Relaxed point defects in TiAl3 (Pm-3m)

Each is one defect in a periodic cell, named by the atoms that it adds and removes. Nearby atoms may have rearranged, and its site needn't be the most stable one. Unless it was free, the lattice is the bulk crystal's, which may come from another functional.

One interstitial B atom (Al48BTi16), relaxed in r2SCAN with the lattice free:
65
Lattice="-7.9689 -7.9457 0 0 7.9457 -7.9457 0 -7.9457 -7.9457" pbc="T T T"
Al -3.951 -1.98 -13.923
Al -5.974 -6.036 -11.926
B -5.974 -3.977 -11.926
Ti -3.856 -3.977 -11.926
Al -1.956 -1.973 -11.926
Ti -3.979 -0.006 -11.926
Ti -0.001 -0.003 -11.926
Al -7.955 -9.932 -9.935
Al -3.994 -9.932 -9.935
Al -5.974 -7.938 -9.932
Al -3.951 -5.975 -9.928
Al -5.974 -3.977 -9.868
Al -1.956 -3.977 -9.922
Al -3.951 -1.98 -9.928
Al -5.974 -0.017 -9.932
Al -1.99 -0.004 -9.936
Al -0.029 1.971 -9.928
Ti -7.957 -7.95 -7.953
Ti -3.992 -7.95 -7.953
Al -5.974 -5.971 -7.965
Al -1.99 -5.967 -7.953
Ti -3.979 -3.977 -7.954
Ti -0.001 -3.977 -7.952
Al -5.974 -1.984 -7.965
Al -1.99 -1.987 -7.953
Ti -7.957 -0.004 -7.953
Ti -3.992 -0.004 -7.953
Al -1.99 1.978 -7.953
Ti -3.979 3.968 -7.952
Ti -0.001 3.968 -7.954
Al -5.974 -9.93 -7.941
Al -5.974 1.975 -7.941
Al -5.974 -11.923 -6.039
Al -5.974 -7.962 -5.974
Al -1.99 -7.95 -5.97
Al -7.955 -5.969 -5.971
Al -3.994 -5.969 -5.971
Al -0.029 -5.975 -5.978
Al -5.974 -3.977 -5.973
Al -2.023 -3.977 -5.984
Al -7.955 -1.986 -5.971
Al -3.994 -1.986 -5.971
Al -0.029 -1.98 -5.978
Al -5.974 0.008 -5.974
Al -1.99 -0.004 -5.97
Al -3.951 1.971 -5.978
Al -1.956 3.968 -5.984
Al -5.974 -9.865 -3.98
Al -5.974 -5.97 -3.98
Al -2.023 -5.981 -3.98
Ti -7.957 -3.977 -3.98
Ti -3.991 -3.977 -3.98
Ti -0.124 -3.977 -3.98
Al -5.974 -1.985 -3.98
Al -2.023 -1.973 -3.98
Ti -3.979 -0.003 -3.98
Ti -0.001 -0.006 -3.98
Al -1.956 1.965 -3.98
Al -7.955 -5.969 -1.989
Al -3.994 -5.969 -1.989
Al -5.974 -3.977 -1.988
Al -2.023 -3.977 -1.976
Al -0.029 -1.98 -1.983
Al -1.99 -0.004 -1.99
Al -1.99 -1.987 -0.007
